Relaxed point defects in ZrMoN (P4/nmm)

Each is one defect in a periodic cell, named by the atoms that it adds and removes. Nearby atoms may have rearranged, and its site needn't be the most stable one. Unless it was free, the lattice is the bulk crystal's, which may come from another functional.

Nb in place of one Zr atom (Mo20N20NbZr19), relaxed in r2SCAN:
60
Lattice="-9.6456 -3.2152 0 3.2152 -9.6456 0 3.2152 6.4304 7.8118" pbc="T T T"
N -4.044 -10.474 1.047
N 2.436 -7.259 1.047
N -7.259 -3.994 1.047
N -0.779 -0.779 1.047
N -7.234 -7.234 1.053
N -4.027 -7.231 1.053
N -0.807 -7.242 1.053
N -4.016 -4.011 1.053
N -0.796 -4.022 1.053
N -4.019 -0.804 1.053
Zr -5.627 -8.867 1.222
Zr -2.415 -8.847 1.222
Zr 0.829 -8.842 1.222
Zr -5.632 -5.623 1.222
Zr -2.411 -5.627 1.23
Zr 0.809 -5.63 1.222
Zr -5.651 -2.411 1.222
Zr -2.408 -2.406 1.222
Zr 0.804 -2.386 1.222
Nb -8.842 -2.411 1.293
Mo 2.433 -7.256 3.23
Mo -4.02 -7.235 3.246
Mo -0.802 -7.235 3.246
Mo -4.02 -4.018 3.246
Mo -0.803 -4.018 3.246
Mo 2.411 -4.019 3.244
Mo -7.256 -0.826 3.23
Mo -4.019 -0.804 3.244
Mo -0.782 -0.782 3.23
Mo 2.389 -0.782 3.23
Mo -5.625 -5.63 4.563
Mo -2.411 -5.627 4.564
Mo 0.802 -5.623 4.563
Mo 4.019 -5.631 4.567
Mo -5.631 -2.412 4.567
Mo -2.415 -2.413 4.563
Mo 0.804 -2.407 4.567
Mo -5.623 0.806 4.563
Mo -2.407 0.804 4.567
Mo 0.804 0.804 4.582
Zr -4.011 -4.03 6.576
Zr -0.814 -4.026 6.576
Zr 2.411 -4.019 6.59
Zr 5.637 -4.011 6.576
Zr -4.019 -0.804 6.59
Zr -0.802 -0.802 6.586
Zr 2.41 -0.802 6.586
Zr -4.026 2.422 6.576
Zr -0.802 2.41 6.586
Zr 2.41 2.41 6.586
N -2.411 -5.627 6.795
N 0.799 -5.625 6.76
N -2.413 -2.416 6.76
N 0.799 -2.417 6.764
N 4.023 -2.413 6.76
N -5.625 0.808 6.76
N -2.417 0.808 6.764
N 0.804 0.804 6.776
N 4.025 0.799 6.764
N 0.808 4.025 6.764

Nb in place of one Mo atom (Mo19N20NbZr20), relaxed in r2SCAN:
60
Lattice="-9.6456 -3.2152 0 3.2152 -9.6456 0 3.2152 6.4304 7.8118" pbc="T T T"
N -4.018 -10.45 1.049
N 2.418 -7.235 1.049
N -7.233 -4.013 1.049
N -0.796 -0.799 1.049
N -7.23 -7.232 1.051
N -4.015 -7.231 1.054
N -0.8 -7.232 1.054
N -4.014 -4.017 1.054
N -0.8 -4.017 1.054
N -4.015 -0.801 1.051
Zr -5.625 -8.842 1.228
Zr -2.408 -8.843 1.23
Zr 0.81 -8.842 1.228
Zr -5.626 -5.624 1.23
Zr -2.407 -5.624 1.216
Zr 0.811 -5.625 1.23
Zr -8.837 -2.409 1.226
Zr -5.625 -2.407 1.228
Zr -2.407 -2.406 1.23
Zr 0.81 -2.407 1.228
Mo -4.014 -7.225 3.247
Mo -0.806 -7.231 3.247
Mo 2.385 -7.205 3.243
Mo -4.008 -4.018 3.247
Mo -0.801 -4.023 3.247
Mo -7.203 -0.771 3.243
Mo -0.827 -0.832 3.243
Mo 2.446 -0.829 3.243
Mo 2.416 -4.017 3.25
Mo -4.015 -0.802 3.251
Nb 0.807 0.806 4.529
Mo -5.614 -5.632 4.571
Mo -2.407 -5.624 4.57
Mo 0.799 -5.617 4.571
Mo 4.023 -5.619 4.563
Mo -5.618 -2.409 4.563
Mo -2.415 -2.418 4.571
Mo 0.808 -2.414 4.563
Mo -5.615 0.814 4.571
Mo -2.412 0.806 4.563
Zr -4.013 -4.015 6.585
Zr -0.798 -4.019 6.585
Zr 2.416 -4.017 6.587
Zr 5.629 -4.014 6.585
Zr -4.015 -0.802 6.587
Zr -0.809 -0.811 6.6
Zr 2.425 -0.811 6.6
Zr -4.017 2.412 6.585
Zr -0.809 2.423 6.6
Zr 2.425 2.423 6.6
N 0.808 0.806 6.75
N -2.407 -5.624 6.768
N 0.807 -5.623 6.768
N -2.408 -2.41 6.768
N 0.808 -2.41 6.763
N 4.025 -2.41 6.768
N -5.622 0.808 6.768
N -2.408 0.806 6.763
N 4.024 0.806 6.763
N 0.808 4.023 6.763

Nb in place of one N atom (Mo20N19NbZr20), relaxed in r2SCAN:
60
Lattice="-9.6456 -3.2152 0 3.2152 -9.6456 0 3.2152 6.4304 7.8118" pbc="T T T"
N -4.038 -10.436 1.039
N -7.26 -7.241 1.034
N -0.845 -7.234 0.987
N 2.381 -7.232 1.041
N -7.242 -4.003 1.047
N -0.841 -4.018 0.992
N -4.07 -7.255 1.102
N -4.068 -3.996 1.116
N -4.029 -0.815 1.051
N -0.803 -0.795 1.059
Zr -5.666 -8.857 1.222
Zr -2.419 -8.849 1.22
Zr -5.664 -5.622 1.218
Zr 0.746 -5.621 1.184
Zr -5.656 -2.396 1.249
Zr -2.411 -2.409 1.233
Zr 0.814 -2.385 1.248
Zr 0.808 -8.854 1.255
Zr -8.842 -2.403 1.253
Zr -2.567 -5.624 1.513
Mo -0.796 -7.239 3.219
Mo 2.363 -7.217 3.229
Mo -0.813 -4.008 3.224
Mo 2.383 -4.031 3.216
Mo -7.227 -0.778 3.222
Mo -4.026 -0.805 3.244
Mo -0.839 -0.827 3.242
Mo 2.417 -0.816 3.228
Mo -4.06 -7.27 3.26
Mo -4.065 -3.971 3.285
Mo -5.61 -5.673 4.546
Mo 0.792 -5.63 4.547
Mo 3.99 -5.623 4.534
Mo 0.766 -2.444 4.528
Mo 0.794 0.798 4.543
Mo -5.578 0.854 4.536
Mo -2.414 -5.612 4.568
Mo -5.679 -2.399 4.601
Mo -2.434 -2.401 4.573
Mo -2.405 0.811 4.565
Zr 2.505 -1.248 6.468
Zr 2.538 2.851 6.468
Zr 2.403 -4.114 6.581
Zr -4.02 -4.021 6.588
Zr -0.835 -4.017 6.571
Zr 5.678 -3.937 6.579
Zr -4 -0.785 6.587
Zr -0.813 -0.819 6.643
Zr -3.983 2.448 6.567
Zr -0.801 2.407 6.646
N 0.76 -2.524 6.74
N 3.917 0.815 6.722
N 0.797 4.11 6.749
N -2.399 -5.602 6.781
N 0.814 -5.625 6.755
N 4.127 -2.508 6.78
N -2.424 -2.409 6.763
N -2.414 0.811 6.767
N -5.485 0.921 6.773
Nb 1.541 0.803 6.941
